Relaxed structures from a DFT study of an adlayer of C6H6 on Mo(321)

They can include metastable forms and reference structures, such as a clean host or a free molecule. Learned potentials proposed many of the starting structures, and made any amorphous part.

A slab (C24H24Mo99), relaxed in rev-vdW-DF2 with the first 45 atoms held:
147
Lattice="13.6343 0 0 -5.9991 12.2436 0 0 0 27.5" pbc="T T F"
Mo 0 0 6
Mo 2.363 1.36 6
Mo 4.727 2.721 6
Mo 7.09 4.081 6
Mo 9.453 5.442 6
Mo -1.818 6.802 6
Mo 0.545 8.162 6
Mo 2.909 9.523 6
Mo 5.272 10.883 6
Mo 9.271 0.291 6.841
Mo 11.635 1.652 6.841
Mo 0.364 3.012 6.841
Mo 2.727 4.373 6.841
Mo 5.09 5.733 6.841
Mo 7.453 7.093 6.841
Mo -3.818 8.454 6.841
Mo -1.454 9.814 6.841
Mo 0.909 11.175 6.841
Mo 4.908 0.583 7.683
Mo 7.272 1.943 7.683
Mo 9.635 3.304 7.683
Mo -1.636 4.664 7.683
Mo 0.727 6.025 7.683
Mo 3.09 7.385 7.683
Mo 5.454 8.745 7.683
Mo 7.817 10.106 7.683
Mo -3.454 11.466 7.683
Mo 0.545 0.875 8.525
Mo 2.909 2.235 8.525
Mo 5.272 3.595 8.525
Mo 7.635 4.956 8.525
Mo 9.998 6.316 8.525
Mo -1.272 7.677 8.525
Mo 1.091 9.037 8.525
Mo 3.454 10.397 8.525
Mo 5.817 11.758 8.525
Mo 9.817 1.166 9.366
Mo 12.18 2.526 9.366
Mo 0.909 3.887 9.366
Mo 3.272 5.247 9.366
Mo 5.636 6.608 9.366
Mo 7.999 7.968 9.366
Mo -3.272 9.328 9.366
Mo -0.909 10.689 9.366
Mo 1.454 12.049 9.366
Mo 3.082 0.122 10.211
Mo 5.451 1.479 10.209
Mo 7.817 2.835 10.22
Mo 10.183 4.198 10.22
Mo -1.102 5.557 10.226
Mo 1.266 6.924 10.204
Mo 3.64 8.276 10.207
Mo 6.004 9.647 10.21
Mo -5.266 10.996 10.228
Mo 5.843 4.496 11.02
Mo -0.721 8.574 11.04
Mo 4.022 11.294 11.044
Mo 12.372 0.422 11.089
Mo 1.104 1.781 11.053
Mo 3.469 3.142 11.074
Mo 8.211 5.854 11.05
Mo -3.088 7.202 11.079
Mo 1.646 9.933 11.077
Mo 8.018 0.688 11.851
Mo 10.36 2.07 11.879
Mo -0.914 3.414 11.898
Mo 1.435 4.779 11.863
Mo 3.802 6.133 11.861
Mo 6.197 7.49 11.864
Mo 8.555 8.845 11.922
Mo -2.709 10.204 11.873
Mo -0.361 11.598 11.897
Mo 3.647 1.003 12.74
Mo 8.408 3.734 12.734
Mo -0.506 6.442 12.735
Mo 4.214 9.134 12.737
Mo 6.057 2.376 12.768
Mo 10.76 5.085 12.813
Mo 1.826 7.796 12.764
Mo 6.581 10.482 12.765
Mo -4.712 11.867 12.772
Mo 4.015 4.016 13.434
Mo 2.178 10.787 13.441
Mo 12.905 1.251 13.476
Mo 6.343 5.42 13.515
Mo 1.573 2.662 13.611
Mo -2.515 8.158 13.572
Mo -0.188 9.405 13.612
Mo 4.502 12.138 13.585
Mo 8.69 6.671 13.652
Mo 6.182 0.197 14.21
Mo 8.501 1.502 14.319
Mo 10.863 2.829 14.322
Mo 2.011 5.624 14.279
Mo 4.378 6.968 14.257
Mo 6.727 8.469 14.299
Mo -4.465 9.661 14.337
Mo -2.213 11.215 14.262
Mo -0.355 4.243 14.373
C 7.426 5.58 15.642
C -1.204 8.439 15.609
C 11.668 0.651 15.721
H 12.748 0.442 15.798
C 2.175 2.592 15.819
H 4.071 3.643 15.813
C 2.978 3.808 15.758
H 7.715 4.542 15.824
C 5.987 5.881 15.818
H -0.91 7.408 15.818
C -0.172 9.442 15.831
H 5.292 10.719 15.792
C 4.838 11.709 15.754
H 2.682 1.631 15.913
C 8.437 6.584 15.909
C -2.638 8.742 15.874
C 3.435 11.86 15.957
C -0.606 10.822 16.066
H 2.844 10.944 16.102
C 0.799 2.7 16.171
H 9.422 6.229 16.235
C 5.62 7.273 16.19
H 0.796 9.117 16.223
C 11.167 1.9 16.292
C 2.461 5.04 16.334
H 5.436 5.079 16.319
C 8.014 7.923 16.301
C -2.986 10.128 16.268
C 8.856 0.873 16.379
H 0.275 1.787 16.447
C 9.729 2.049 16.408
C 1.016 5.163 16.412
H -3.122 7.941 16.439
H 0.168 11.531 16.423
C 0.191 3.958 16.492
C 6.644 8.219 16.543
C -1.953 11.107 16.472
H 4.648 7.44 16.687
H 8.732 8.562 16.811
H -3.908 10.305 16.839
H 3.107 5.697 16.919
H 0.616 6.059 16.895
H 7.951 0.869 16.993
H 11.811 2.478 16.952
H 9.359 2.911 16.971
H -2.183 12.05 16.973
H -0.71 3.985 17.109
H 6.378 9.133 17.08

A slab (C24H24Mo99), relaxed in rev-vdW-DF2 with the first 45 atoms held:
147
Lattice="13.6343 0 0 -5.9991 12.2436 0 0 0 27.5" pbc="T T F"
Mo 0 0 6
Mo 2.363 1.36 6
Mo 4.727 2.721 6
Mo 7.09 4.081 6
Mo 9.453 5.442 6
Mo -1.818 6.802 6
Mo 0.545 8.162 6
Mo 2.909 9.523 6
Mo 5.272 10.883 6
Mo 9.271 0.291 6.841
Mo 11.635 1.652 6.841
Mo 0.364 3.012 6.841
Mo 2.727 4.373 6.841
Mo 5.09 5.733 6.841
Mo 7.453 7.093 6.841
Mo -3.818 8.454 6.841
Mo -1.454 9.814 6.841
Mo 0.909 11.175 6.841
Mo 4.908 0.583 7.683
Mo 7.272 1.943 7.683
Mo 9.635 3.304 7.683
Mo -1.636 4.664 7.683
Mo 0.727 6.025 7.683
Mo 3.09 7.385 7.683
Mo 5.454 8.745 7.683
Mo 7.817 10.106 7.683
Mo -3.454 11.466 7.683
Mo 0.545 0.875 8.525
Mo 2.909 2.235 8.525
Mo 5.272 3.595 8.525
Mo 7.635 4.956 8.525
Mo 9.998 6.316 8.525
Mo -1.272 7.677 8.525
Mo 1.091 9.037 8.525
Mo 3.454 10.397 8.525
Mo 5.817 11.758 8.525
Mo 9.817 1.166 9.366
Mo 12.18 2.526 9.366
Mo 0.909 3.887 9.366
Mo 3.272 5.247 9.366
Mo 5.636 6.608 9.366
Mo 7.999 7.968 9.366
Mo -3.272 9.328 9.366
Mo -0.909 10.689 9.366
Mo 1.454 12.049 9.366
Mo 3.1 0.115 10.225
Mo 7.814 2.825 10.228
Mo 10.178 4.193 10.209
Mo -1.096 5.56 10.204
Mo 1.27 6.924 10.216
Mo 3.617 8.277 10.235
Mo 6.003 9.63 10.218
Mo -5.267 11.006 10.206
Mo 5.455 1.483 10.251
Mo 12.39 0.408 11.039
Mo 3.478 3.125 11.017
Mo 8.207 5.852 11.043
Mo -3.072 7.221 11.036
Mo 4.01 11.291 11.05
Mo 1.119 1.774 11.081
Mo 5.849 4.508 11.07
Mo -0.716 8.571 11.075
Mo 1.661 9.933 11.065
Mo 8.034 0.688 11.893
Mo 10.397 2.026 11.872
Mo -0.901 3.421 11.902
Mo 1.459 4.783 11.863
Mo 3.822 6.157 11.874
Mo 6.192 7.488 11.86
Mo 8.569 8.843 11.878
Mo -2.724 10.242 11.917
Mo -0.331 11.583 11.858
Mo 10.756 5.064 12.733
Mo 6.58 10.49 12.723
Mo 6.095 2.374 12.842
Mo 8.434 3.726 12.751
Mo -0.549 6.424 12.757
Mo 4.27 9.139 12.763
Mo -4.724 11.897 12.773
Mo 3.687 0.992 12.861
Mo 1.799 7.756 12.854
Mo 1.608 2.669 13.464
Mo 4.006 4.019 13.457
Mo 6.357 5.357 13.492
Mo -0.224 9.507 13.476
Mo 4.582 12.241 13.545
Mo 12.922 1.218 13.65
Mo 8.729 6.778 13.551
Mo -2.55 7.998 13.64
Mo 2.253 10.71 13.565
Mo 6.263 0.141 14.244
Mo -0.323 4.251 14.246
Mo 8.608 1.516 14.318
Mo 10.874 3.036 14.263
Mo 1.958 5.616 14.276
Mo 4.419 7.032 14.286
Mo 6.817 8.286 14.293
Mo -4.575 9.869 14.276
Mo -2.191 10.972 14.296
C 3.384 2.235 15.046
C 5.528 3.472 15.105
C 1.361 8.982 15.185
C 4.114 0.936 15.335
C 6.266 2.175 15.388
C 1.544 7.528 15.38
H 2.338 2.196 15.466
C 4.096 3.463 15.488
H 6.101 4.343 15.526
H 0.321 9.312 15.5
C 11.779 0.217 15.64
C 9.917 7.041 15.64
H 0.595 7.044 15.677
C 2.402 9.868 15.696
H 6.061 11.423 15.843
H 3.439 0.257 15.909
C 10.349 0.557 15.872
C 12.828 1.202 15.865
H 7.203 2.392 15.948
H 10.208 6.012 15.863
C 8.469 7.345 15.856
C -2.697 8.048 15.878
C 5.451 1.084 15.952
C 2.766 6.988 16.009
C -1.204 2.591 16.095
C 3.647 9.309 16.101
C -3.127 9.427 16.141
H 0.16 0.859 16.247
H 2.101 10.819 16.156
C 10.03 1.949 16.263
H -1.739 7.72 16.296
C 3.848 7.927 16.295
C 8.12 8.729 16.253
H -0.407 3.285 16.438
H 3.738 4.016 16.363
H 7.932 6.543 16.376
H 4.433 9.987 16.444
H 3.794 12.026 16.409
C 11.087 2.91 16.473
C -4.489 9.704 16.51
H -2.35 10.103 16.552
H 2.639 6.173 16.741
H 7.165 8.886 16.783
H 5.665 0.67 16.943
H 9.13 2.111 16.87
H 10.87 3.854 16.978
H 4.663 7.611 16.956
H -4.745 10.643 17.007

A slab (C24H24Mo99), relaxed in rev-vdW-DF2 with the first 45 atoms held:
147
Lattice="13.6343 0 0 -5.9991 12.2436 0 0 0 27.5" pbc="T T F"
Mo 0 0 6
Mo 2.363 1.36 6
Mo 4.727 2.721 6
Mo 7.09 4.081 6
Mo 9.453 5.442 6
Mo -1.818 6.802 6
Mo 0.545 8.162 6
Mo 2.909 9.523 6
Mo 5.272 10.883 6
Mo 9.271 0.291 6.841
Mo 11.635 1.652 6.841
Mo 0.364 3.012 6.841
Mo 2.727 4.373 6.841
Mo 5.09 5.733 6.841
Mo 7.453 7.093 6.841
Mo -3.818 8.454 6.841
Mo -1.454 9.814 6.841
Mo 0.909 11.175 6.841
Mo 4.908 0.583 7.683
Mo 7.272 1.943 7.683
Mo 9.635 3.304 7.683
Mo -1.636 4.664 7.683
Mo 0.727 6.025 7.683
Mo 3.09 7.385 7.683
Mo 5.454 8.745 7.683
Mo 7.817 10.106 7.683
Mo -3.454 11.466 7.683
Mo 0.545 0.875 8.525
Mo 2.909 2.235 8.525
Mo 5.272 3.595 8.525
Mo 7.635 4.956 8.525
Mo 9.998 6.316 8.525
Mo -1.272 7.677 8.525
Mo 1.091 9.037 8.525
Mo 3.454 10.397 8.525
Mo 5.817 11.758 8.525
Mo 9.817 1.166 9.366
Mo 12.18 2.526 9.366
Mo 0.909 3.887 9.366
Mo 3.272 5.247 9.366
Mo 5.636 6.608 9.366
Mo 7.999 7.968 9.366
Mo -3.272 9.328 9.366
Mo -0.909 10.689 9.366
Mo 1.454 12.049 9.366
Mo 3.082 0.121 10.211
Mo 5.451 1.479 10.209
Mo 7.816 2.835 10.22
Mo 10.182 4.198 10.22
Mo -1.102 5.556 10.227
Mo 1.266 6.924 10.204
Mo 3.64 8.276 10.207
Mo 6.004 9.647 10.21
Mo -5.266 10.995 10.228
Mo 5.844 4.495 11.02
Mo -0.721 8.573 11.04
Mo 4.022 11.293 11.045
Mo 12.372 0.422 11.088
Mo 1.104 1.78 11.053
Mo 3.469 3.141 11.074
Mo 8.211 5.854 11.05
Mo -3.088 7.201 11.079
Mo 1.646 9.932 11.078
Mo 8.018 0.688 11.851
Mo 10.36 2.069 11.879
Mo -0.914 3.413 11.898
Mo 1.434 4.778 11.863
Mo 3.801 6.132 11.86
Mo 6.197 7.489 11.863
Mo 8.555 8.844 11.922
Mo -2.71 10.203 11.873
Mo -0.361 11.597 11.897
Mo 3.647 1.001 12.739
Mo 8.408 3.734 12.734
Mo -0.506 6.441 12.736
Mo 4.213 9.133 12.736
Mo 6.057 2.375 12.767
Mo 10.76 5.084 12.814
Mo 1.826 7.795 12.764
Mo 6.58 10.48 12.764
Mo -4.713 11.865 12.772
Mo 4.016 4.014 13.433
Mo 2.177 10.786 13.442
Mo 12.905 1.248 13.476
Mo 6.343 5.419 13.516
Mo 1.574 2.659 13.608
Mo -2.516 8.157 13.572
Mo -0.188 9.403 13.613
Mo 4.502 12.136 13.585
Mo 8.689 6.67 13.652
Mo 6.182 0.194 14.21
Mo 8.502 1.502 14.319
Mo 10.863 2.827 14.322
Mo 2.012 5.62 14.28
Mo 4.377 6.966 14.256
Mo 6.726 8.469 14.298
Mo -4.466 9.659 14.337
Mo -2.213 11.213 14.262
Mo -0.354 4.24 14.374
C 7.424 5.583 15.644
C -1.207 8.435 15.609
C 11.667 0.636 15.721
H 12.745 0.42 15.799
C 2.183 2.582 15.812
H 4.077 3.635 15.809
C 2.984 3.8 15.754
H 7.715 4.546 15.827
C 5.984 5.882 15.819
H -0.915 7.403 15.818
C -0.172 9.436 15.831
H 5.274 10.707 15.793
C 4.829 11.701 15.754
H 2.692 1.621 15.902
C 8.433 6.59 15.909
C -2.641 8.741 15.875
C 3.426 11.86 15.956
C -0.604 10.817 16.063
H 2.83 10.948 16.102
C 0.807 2.685 16.162
H 9.418 6.237 16.238
C 5.615 7.273 16.191
H 0.795 9.109 16.223
C 11.173 1.889 16.289
C 2.465 5.029 16.333
H 5.434 5.079 16.319
C 8.007 7.929 16.3
C -2.984 10.127 16.27
C 8.855 0.877 16.38
H 0.284 1.771 16.433
C 9.736 2.047 16.409
C 1.019 5.149 16.413
H -3.126 7.942 16.441
H 0.171 11.525 16.42
C 0.196 3.942 16.489
C 6.636 8.222 16.543
C -1.95 11.104 16.472
H 4.641 7.438 16.686
H 8.723 8.569 16.811
H -3.906 10.307 16.84
H 11.822 2.464 16.948
H 3.109 5.685 16.921
H 0.618 6.042 16.901
H 7.951 0.879 16.995
H 9.373 2.912 16.971
H -2.177 12.047 16.975
H -0.702 3.965 17.111
H 6.368 9.135 17.08

A slab (C30H30Mo99), relaxed in rev-vdW-DF2 with the first 45 atoms held:
159
Lattice="13.6343 0 0 -5.9991 12.2436 0 0 0 27.5" pbc="T T F"
Mo 0 0 6
Mo 2.363 1.36 6
Mo 4.727 2.721 6
Mo 7.09 4.081 6
Mo 9.453 5.442 6
Mo -1.818 6.802 6
Mo 0.545 8.162 6
Mo 2.909 9.523 6
Mo 5.272 10.883 6
Mo 9.271 0.291 6.841
Mo 11.635 1.652 6.841
Mo 0.364 3.012 6.841
Mo 2.727 4.373 6.841
Mo 5.09 5.733 6.841
Mo 7.453 7.093 6.841
Mo -3.818 8.454 6.841
Mo -1.454 9.814 6.841
Mo 0.909 11.175 6.841
Mo 4.908 0.583 7.683
Mo 7.272 1.943 7.683
Mo 9.635 3.304 7.683
Mo -1.636 4.664 7.683
Mo 0.727 6.025 7.683
Mo 3.09 7.385 7.683
Mo 5.454 8.745 7.683
Mo 7.817 10.106 7.683
Mo -3.454 11.466 7.683
Mo 0.545 0.875 8.525
Mo 2.909 2.235 8.525
Mo 5.272 3.595 8.525
Mo 7.635 4.956 8.525
Mo 9.998 6.316 8.525
Mo -1.272 7.677 8.525
Mo 1.091 9.037 8.525
Mo 3.454 10.397 8.525
Mo 5.817 11.758 8.525
Mo 9.817 1.166 9.366
Mo 12.18 2.526 9.366
Mo 0.909 3.887 9.366
Mo 3.272 5.247 9.366
Mo 5.636 6.608 9.366
Mo 7.999 7.968 9.366
Mo -3.272 9.328 9.366
Mo -0.909 10.689 9.366
Mo 1.454 12.049 9.366
Mo 5.452 1.456 10.228
Mo 7.809 2.836 10.205
Mo 10.177 4.196 10.212
Mo -1.091 5.563 10.21
Mo 1.268 6.928 10.207
Mo 3.636 8.284 10.222
Mo 6.017 9.645 10.217
Mo -5.256 10.999 10.229
Mo 3.095 0.108 10.255
Mo 1.11 1.752 11.006
Mo -3.07 7.222 11.038
Mo 4.023 11.291 11.043
Mo 12.389 0.402 11.09
Mo 3.483 3.139 11.056
Mo 5.842 4.497 11.052
Mo 8.193 5.866 11.068
Mo -0.708 8.575 11.077
Mo 1.647 9.93 11.062
Mo 3.853 6.141 11.849
Mo 8.023 0.662 11.873
Mo 10.362 2.054 11.902
Mo -0.895 3.423 11.874
Mo 1.479 4.811 11.855
Mo 6.183 7.507 11.865
Mo 8.569 8.885 11.926
Mo -2.712 10.235 11.894
Mo -0.368 11.551 11.93
Mo 6.072 2.347 12.747
Mo 8.377 3.701 12.746
Mo 10.739 5.05 12.735
Mo -0.522 6.381 12.725
Mo 4.241 9.171 12.737
Mo 3.733 1.038 12.842
Mo 1.915 7.791 12.76
Mo 6.564 10.519 12.796
Mo -4.67 11.884 12.899
Mo 1.599 2.67 13.433
Mo 8.705 6.683 13.435
Mo 12.865 1.296 13.469
Mo 3.998 3.993 13.456
Mo 6.313 5.352 13.61
Mo -2.555 8.02 13.553
Mo -0.126 9.343 13.594
Mo 2.205 10.864 13.557
Mo 4.551 12.107 13.66
Mo 10.954 2.889 14.235
Mo -0.357 4.229 14.229
Mo 2.004 5.614 14.179
Mo 6.268 0.171 14.318
Mo 8.526 1.664 14.272
Mo 6.71 8.299 14.313
Mo -4.567 9.611 14.3
Mo 4.37 6.939 14.363
Mo -2.142 10.979 14.409
C 1.019 0.938 15.033
C 3.163 2.196 14.989
C 3.917 0.926 15.33
H -0.082 6.657 15.305
H 3.731 3.079 15.398
C -0.771 7.514 15.392
C -4.215 11.911 15.362
H -0.014 0.898 15.484
C 1.736 2.185 15.451
C -2.146 7.176 15.59
C 3.418 11.057 15.638
H -2.429 6.126 15.685
C 6.825 5.137 15.826
H 8.703 6.196 15.84
C 7.613 6.36 15.765
C -0.192 8.77 15.775
H 3.679 10.013 15.833
H 4.858 1.185 15.87
H 7.337 4.176 15.889
C -3.052 8.237 15.903
C 1.991 11.408 15.881
C 4.481 12.024 15.872
H -4.861 11.22 15.96
C -2.895 12.159 15.981
C 10.099 1.173 16.096
C 5.445 5.227 16.143
H 0.85 8.764 16.108
C -1.104 9.806 16.224
H 5.444 11.668 16.247
C 7.689 0.559 16.271
C 7.075 7.59 16.34
H 9.614 7.964 16.33
C -2.512 9.531 16.286
H 10.902 1.858 16.437
H 1.463 2.679 16.389
H 4.914 4.303 16.377
C 5.617 7.697 16.387
H 1.441 10.634 16.423
C 8.757 1.509 16.474
C 4.804 6.471 16.463
H 6.792 0.736 16.88
H 5.208 8.573 16.901
H -0.714 10.589 16.881
H 8.558 2.449 16.995
H 7.682 8.209 17.006
H -3.11 10.073 17.02
H -2.688 11.894 17.023
H 3.904 6.459 17.085
H -0.332 3.44 17.212
H 1.831 4.706 17.266
C -0.291 4.448 17.635
C 0.917 5.157 17.666
H 11.246 4.461 18.142
C -1.447 5.015 18.171
C 0.959 6.434 18.23
H 1.898 6.992 18.254
C -1.403 6.293 18.732
C -0.202 7.002 18.76
H -2.311 6.742 19.14
H -0.17 8.006 19.187

A slab (C30H30Mo99), relaxed in rev-vdW-DF2 with the first 45 atoms held:
159
Lattice="13.6343 0 0 -5.9991 12.2436 0 0 0 27.5" pbc="T T F"
Mo 0 0 6
Mo 2.363 1.36 6
Mo 4.727 2.721 6
Mo 7.09 4.081 6
Mo 9.453 5.442 6
Mo -1.818 6.802 6
Mo 0.545 8.162 6
Mo 2.909 9.523 6
Mo 5.272 10.883 6
Mo 9.271 0.291 6.841
Mo 11.635 1.652 6.841
Mo 0.364 3.012 6.841
Mo 2.727 4.373 6.841
Mo 5.09 5.733 6.841
Mo 7.453 7.093 6.841
Mo -3.818 8.454 6.841
Mo -1.454 9.814 6.841
Mo 0.909 11.175 6.841
Mo 4.908 0.583 7.683
Mo 7.272 1.943 7.683
Mo 9.635 3.304 7.683
Mo -1.636 4.664 7.683
Mo 0.727 6.025 7.683
Mo 3.09 7.385 7.683
Mo 5.454 8.745 7.683
Mo 7.817 10.106 7.683
Mo -3.454 11.466 7.683
Mo 0.545 0.875 8.525
Mo 2.909 2.235 8.525
Mo 5.272 3.595 8.525
Mo 7.635 4.956 8.525
Mo 9.998 6.316 8.525
Mo -1.272 7.677 8.525
Mo 1.091 9.037 8.525
Mo 3.454 10.397 8.525
Mo 5.817 11.758 8.525
Mo 9.817 1.166 9.366
Mo 12.18 2.526 9.366
Mo 0.909 3.887 9.366
Mo 3.272 5.247 9.366
Mo 5.636 6.608 9.366
Mo 7.999 7.968 9.366
Mo -3.272 9.328 9.366
Mo -0.909 10.689 9.366
Mo 1.454 12.049 9.366
Mo 3.083 0.102 10.226
Mo 5.451 1.467 10.21
Mo 7.813 2.836 10.194
Mo 10.179 4.202 10.198
Mo -1.085 5.559 10.226
Mo 1.273 6.92 10.233
Mo 3.635 8.293 10.229
Mo 6.002 9.641 10.214
Mo -5.274 11.001 10.252
Mo 12.373 0.39 11.027
Mo 5.839 4.503 11.035
Mo -3.059 7.22 11.035
Mo 1.115 1.779 11.067
Mo 3.478 3.138 11.054
Mo 8.193 5.862 11.054
Mo -0.704 8.565 11.075
Mo 1.646 9.93 11.09
Mo 4.036 11.295 11.098
Mo -0.901 3.421 11.829
Mo 7.982 0.683 11.859
Mo 10.372 2.064 11.892
Mo 1.469 4.778 11.89
Mo 3.841 6.13 11.867
Mo 6.168 7.531 11.876
Mo 8.538 8.848 11.863
Mo -2.693 10.226 11.903
Mo -0.345 11.565 11.872
Mo 6.024 2.345 12.718
Mo 8.368 3.708 12.708
Mo 10.751 5.038 12.74
Mo 3.76 0.991 12.763
Mo -0.484 6.379 12.778
Mo 1.926 7.759 12.788
Mo 4.221 9.177 12.768
Mo -4.615 11.902 12.826
Mo 6.571 10.529 12.901
Mo 12.877 1.324 13.446
Mo 3.963 3.977 13.449
Mo 8.7 6.696 13.426
Mo 1.668 2.584 13.471
Mo -2.569 8.039 13.529
Mo 6.315 5.344 13.574
Mo -0.155 9.389 13.603
Mo 2.173 10.875 13.595
Mo 4.454 12.189 13.575
Mo 8.518 1.721 14.238
Mo 10.892 2.977 14.236
Mo -0.318 4.182 14.32
Mo 2.026 5.513 14.278
Mo -4.543 9.633 14.252
Mo -2.09 11.013 14.345
Mo 6.224 0.145 14.404
Mo 4.381 6.923 14.378
Mo 6.671 8.218 14.388
C 0.852 0.771 15.002
H -0.351 6.565 15.044
C 6.373 11.742 15.013
C -0.923 7.497 15.207
C 7.124 10.459 15.332
C -4.396 11.726 15.285
C 13.07 0.737 15.438
H 1.427 1.636 15.438
H 5.405 11.642 15.513
C -2.299 7.336 15.591
C 6.833 5.009 15.738
H -2.723 6.343 15.748
C -0.127 8.619 15.688
H 7.36 4.057 15.753
H 8.698 6.107 15.826
C 7.604 6.241 15.761
C 3.217 11.609 15.795
H -3.436 11.991 15.803
C -3.023 8.533 15.909
H 6.465 9.794 15.933
C -5.193 10.674 15.946
C 5.431 5.059 15.98
H 0.901 8.43 16.007
C 1.787 11.302 15.99
C 9.665 0.723 16.118
H 4.911 4.103 16.115
H 3.872 10.784 16.099
C -0.864 9.723 16.238
H 12.773 1.264 16.349
C 7.323 1.482 16.32
C 0.901 4.838 16.306
H 1.185 5.929 16.319
C -2.278 9.727 16.317
H 1.598 10.29 16.347
H 10.699 0.881 16.436
C 8.739 1.756 16.45
C 4.773 6.27 16.428
C 7.039 7.42 16.387
H -4.012 8.38 16.355
C 6.877 0.096 16.46
C 5.589 7.487 16.479
C -0.506 4.539 16.63
H -1.235 5.35 16.576
H 6.635 2.257 16.664
H 2.951 4.199 16.777
H 9.091 2.676 16.924
C 1.894 3.967 16.916
H -0.334 10.431 16.86
H 7.656 8.056 17.028
H -4.977 10.327 16.962
H 3.896 6.196 17.078
H 5.167 8.315 17.058
H -2.729 10.391 17.059
H 0.113 12.12 17.209
C -0.802 3.482 17.535
C 1.542 2.903 17.709
H 11.791 3.349 17.846
C 0.18 2.66 18.046
H 2.325 2.27 18.133
H -0.075 1.856 18.738

A slab (C30H30Mo99), relaxed in rev-vdW-DF2 with the first 45 atoms held:
159
Lattice="13.6343 0 0 -5.9991 12.2436 0 0 0 27.5" pbc="T T F"
Mo 0 0 6
Mo 2.363 1.36 6
Mo 4.727 2.721 6
Mo 7.09 4.081 6
Mo 9.453 5.442 6
Mo -1.818 6.802 6
Mo 0.545 8.162 6
Mo 2.909 9.523 6
Mo 5.272 10.883 6
Mo 9.271 0.291 6.841
Mo 11.635 1.652 6.841
Mo 0.364 3.012 6.841
Mo 2.727 4.373 6.841
Mo 5.09 5.733 6.841
Mo 7.453 7.093 6.841
Mo -3.818 8.454 6.841
Mo -1.454 9.814 6.841
Mo 0.909 11.175 6.841
Mo 4.908 0.583 7.683
Mo 7.272 1.943 7.683
Mo 9.635 3.304 7.683
Mo -1.636 4.664 7.683
Mo 0.727 6.025 7.683
Mo 3.09 7.385 7.683
Mo 5.454 8.745 7.683
Mo 7.817 10.106 7.683
Mo -3.454 11.466 7.683
Mo 0.545 0.875 8.525
Mo 2.909 2.235 8.525
Mo 5.272 3.595 8.525
Mo 7.635 4.956 8.525
Mo 9.998 6.316 8.525
Mo -1.272 7.677 8.525
Mo 1.091 9.037 8.525
Mo 3.454 10.397 8.525
Mo 5.817 11.758 8.525
Mo 9.817 1.166 9.366
Mo 12.18 2.526 9.366
Mo 0.909 3.887 9.366
Mo 3.272 5.247 9.366
Mo 5.636 6.608 9.366
Mo 7.999 7.968 9.366
Mo -3.272 9.328 9.366
Mo -0.909 10.689 9.366
Mo 1.454 12.049 9.366
Mo 3.082 0.104 10.227
Mo 5.454 1.469 10.21
Mo 7.817 2.836 10.194
Mo 10.184 4.198 10.2
Mo -1.082 5.557 10.224
Mo 1.273 6.917 10.229
Mo 3.634 8.29 10.225
Mo 6 9.642 10.214
Mo -5.277 11.003 10.252
Mo 12.374 0.394 11.035
Mo 5.841 4.498 11.034
Mo -3.063 7.215 11.026
Mo 1.113 1.776 11.071
Mo 3.477 3.137 11.056
Mo 8.194 5.856 11.054
Mo -0.705 8.563 11.07
Mo 1.65 9.934 11.082
Mo 4.04 11.297 11.1
Mo 7.989 0.688 11.861
Mo 10.38 2.062 11.896
Mo -0.895 3.425 11.853
Mo 1.459 4.778 11.909
Mo 3.838 6.124 11.864
Mo 6.163 7.526 11.873
Mo 8.53 8.845 11.855
Mo -2.695 10.227 11.893
Mo -0.345 11.569 11.866
Mo 6.029 2.345 12.717
Mo 8.377 3.707 12.712
Mo 10.768 5.048 12.738
Mo 3.764 0.986 12.763
Mo -0.483 6.421 12.78
Mo 1.927 7.779 12.77
Mo 4.217 9.175 12.765
Mo -4.618 11.893 12.829
Mo 6.568 10.522 12.905
Mo 8.694 6.686 13.42
Mo 12.871 1.311 13.47
Mo 1.678 2.57 13.471
Mo 3.965 3.975 13.451
Mo -2.58 8.044 13.493
Mo 6.314 5.335 13.57
Mo -0.152 9.401 13.584
Mo 2.173 10.877 13.588
Mo 4.463 12.203 13.587
Mo 8.528 1.719 14.241
Mo -4.55 9.609 14.241
Mo 10.924 3.02 14.262
Mo 1.999 5.521 14.283
Mo -2.092 10.996 14.338
Mo 6.227 0.139 14.4
Mo -0.3 4.138 14.381
Mo 4.353 6.918 14.367
Mo 6.663 8.201 14.384
C 0.876 0.713 14.976
H -0.371 6.499 14.977
C 6.383 11.719 15.021
C -0.93 7.47 15.094
C 7.128 10.428 15.334
C -4.378 11.672 15.283
C 13.102 0.705 15.449
H 1.501 1.566 15.368
C -2.298 7.298 15.524
H 5.423 11.628 15.535
C -0.126 8.57 15.629
H 7.311 4.016 15.748
C 6.792 4.972 15.734
H -2.689 6.294 15.687
H 8.666 6.057 15.831
C 7.573 6.198 15.761
C 3.216 11.576 15.794
H -3.422 11.939 15.81
H 0.902 8.366 15.937
C -3.016 8.482 15.889
H 6.465 9.764 15.933
C -5.188 10.632 15.949
C 5.386 5.033 15.959
C 1.788 11.267 15.979
C 9.664 0.688 16.117
H 4.85 4.085 16.096
H 3.875 10.749 16.084
C -0.853 9.66 16.213
C 7.32 1.443 16.317
H 2.206 4.487 16.323
H -4 8.32 16.343
C -2.267 9.673 16.3
H 1.598 10.25 16.322
H 10.694 0.841 16.445
H 12.831 1.175 16.4
C 8.736 1.722 16.448
C 0.229 3.58 16.443
C 1.127 4.75 16.409
C 4.736 6.248 16.41
C 7.013 7.384 16.38
C 6.873 0.057 16.454
C 5.562 7.461 16.463
H 0.653 2.595 16.636
H 6.632 2.215 16.669
H -0.315 10.359 16.84
H 9.084 2.636 16.939
H 11.801 3.017 16.935
C -1.125 3.852 16.852
H 7.631 8.013 17.027
H 5.143 8.29 17.043
H -4.967 10.275 16.959
H 3.867 6.168 17.069
H -2.71 10.328 17.054
C 0.81 5.874 17.242
H 0.11 12.075 17.202
H 1.579 6.625 17.443
C -1.455 5.06 17.48
C -0.467 6.033 17.748
H -2.476 5.216 17.836
H -0.727 6.926 18.319
